Relaxed structures from a DFT study of these cases:
- an α-In2Se3-type monolayer of Ga2S3 in its polar form; the polar form is taken with its fourfold metal below and sixfold above
- an α-In2Se3-type monolayer of Ga2S3 at the transition state of uniform reversal with its dipole like the polar form's; the polar form is taken with its fourfold metal below and sixfold above
- an α-In2Se3-type monolayer of Ga2S3 at the transition state of uniform reversal with its dipole opposite to the polar form's; the polar form is taken with its fourfold metal below and sixfold above

They can include metastable forms, forms that only their symmetry keeps from distorting, and reference structures, such as a clean host or a free molecule. Many lattices were held, and may come from another functional.

A free-standing sheet (2 Ga and 3 S atoms), relaxed in r2SCAN+rVV10:
5
Lattice="3.1116 -1.7965 0 3.1116 1.7965 0 0 0 20" pbc="T T F"
S 3.112 1.796 7.053
Ga 2.075 0 8.096
S 2.074 0 10.286
Ga 4.149 0 11.83
S 3.111 -1.796 12.959

A free-standing sheet (2 Ga and 3 S atoms), relaxed in r2SCAN+rVV10:
5
Lattice="3.1116 -1.7965 0 3.1116 1.7965 0 0 0 20" pbc="T T F"
S 4.979 0 7.199
Ga 0.83 0 8.307
S 2.904 0 10
Ga 4.979 0 11.693
S 0.83 0 12.801

A free-standing sheet (2 Ga and 3 S atoms), relaxed in r2SCAN+rVV10:
5
Lattice="3.1116 -1.7965 0 3.1116 1.7965 0 0 0 20" pbc="T T F"
S 2.414 -1.209 6.986
Ga 1.344 0.598 8.047
S 2.34 0.326 10
Ga 4.718 -0.744 11.953
S 3.706 1.029 13.014

A free-standing sheet (2 Ga and 3 S atoms), relaxed in r2SCAN+rVV10 while held at one point of the path of reversal:
5
Lattice="3.1116 -1.7965 0 3.1116 1.7965 0 0 0 20" pbc="T T F"
S 2.415 -1.208 6.99
Ga 1.345 0.599 8.052
S 2.34 0.329 10.005
Ga 4.716 -0.747 11.958
S 3.704 1.027 13.02

A free-standing sheet (2 Ga and 3 S atoms), relaxed in PBEsol with the lattice free:
5
Lattice="3.1061 -1.7933 0 3.1061 1.7933 0 0 0 20" pbc="T T F"
S 0 0 7.067
Ga 2.071 0 8.121
S 2.071 0 10.316
Ga 4.142 0 11.841
S 0 0 12.978

A free-standing sheet (2 Ga and 3 S atoms), relaxed in PBEsol:
5
Lattice="3.1061 -1.7933 0 3.1061 1.7933 0 0 0 20" pbc="T T F"
S 3.107 1.792 7.05
Ga 2.072 -0.001 8.105
S 2.071 -0.001 10.3
Ga 4.141 0.001 11.824
S 3.105 -1.791 12.962

A free-standing sheet (2 Ga and 3 S atoms), relaxed in PBEsol:
5
Lattice="3.1061 -1.7933 0 3.1061 1.7933 0 0 0 20" pbc="T T F"
S 4.97 0 7.204
Ga 0.828 0 8.32
S 2.899 0 10
Ga 4.97 0 11.68
S 0.828 0 12.796

A free-standing sheet (2 Ga and 3 S atoms), relaxed in PBEsol:
5
Lattice="3.1061 -1.7933 0 3.1061 1.7933 0 0 0 20" pbc="T T F"
S 2.334 -1.3 7.019
Ga 1.265 0.494 8.095
S 2.393 0.292 10
Ga 4.76 -0.625 11.905
S 3.743 1.139 12.981

A free-standing sheet (2 Ga and 3 S atoms), relaxed in PBEsol while held at one point of the path of reversal:
5
Lattice="3.1061 -1.7933 0 3.1061 1.7933 0 0 0 20" pbc="T T F"
S 2.339 -1.296 7.022
Ga 1.269 0.499 8.098
S 2.396 0.299 10.004
Ga 4.754 -0.634 11.912
S 3.738 1.132 12.988

A free-standing sheet (2 Ga and 3 S atoms), relaxed in LDA with the lattice free:
5
Lattice="3.0784 -1.7773 0 3.0784 1.7773 0 0 0 20" pbc="T T F"
S 0 0 7.086
Ga 2.052 0 8.134
S 2.052 0 10.316
Ga 4.105 0 11.828
S 0 0 12.961

A free-standing sheet (2 Ga and 3 S atoms), relaxed in LDA:
5
Lattice="3.0784 -1.7773 0 3.0784 1.7773 0 0 0 20" pbc="T T F"
S 0 -0.001 7.068
Ga 2.053 0 8.117
S 2.052 0 10.298
Ga 4.104 0.001 11.81
S 3.078 -1.777 12.944

A free-standing sheet (2 Ga and 3 S atoms), relaxed in LDA:
5
Lattice="3.0784 -1.7773 0 3.0784 1.7773 0 0 0 20" pbc="T T F"
S 4.925 0 7.223
Ga 0.821 0 8.334
S 2.873 0 10
Ga 4.925 0 11.666
S 0.821 0 12.777

A free-standing sheet (2 Ga and 3 S atoms), relaxed in LDA:
5
Lattice="3.0784 -1.7773 0 3.0784 1.7773 0 0 0 20" pbc="T T F"
S 5.141 0.15 7.146
Ga 1.018 0.106 8.24
S 2.476 0.229 10
Ga 4.932 -0.224 11.76
S 0.799 -0.261 12.854

A free-standing sheet (2 Ga and 3 S atoms), relaxed in LDA while held at one point of the path of reversal:
5
Lattice="3.0784 -1.7773 0 3.0784 1.7773 0 0 0 20" pbc="T T F"
S 5.147 0.157 7.148
Ga 1.024 0.114 8.242
S 2.476 0.236 10.004
Ga 4.925 -0.235 11.769
S 0.794 -0.272 12.862
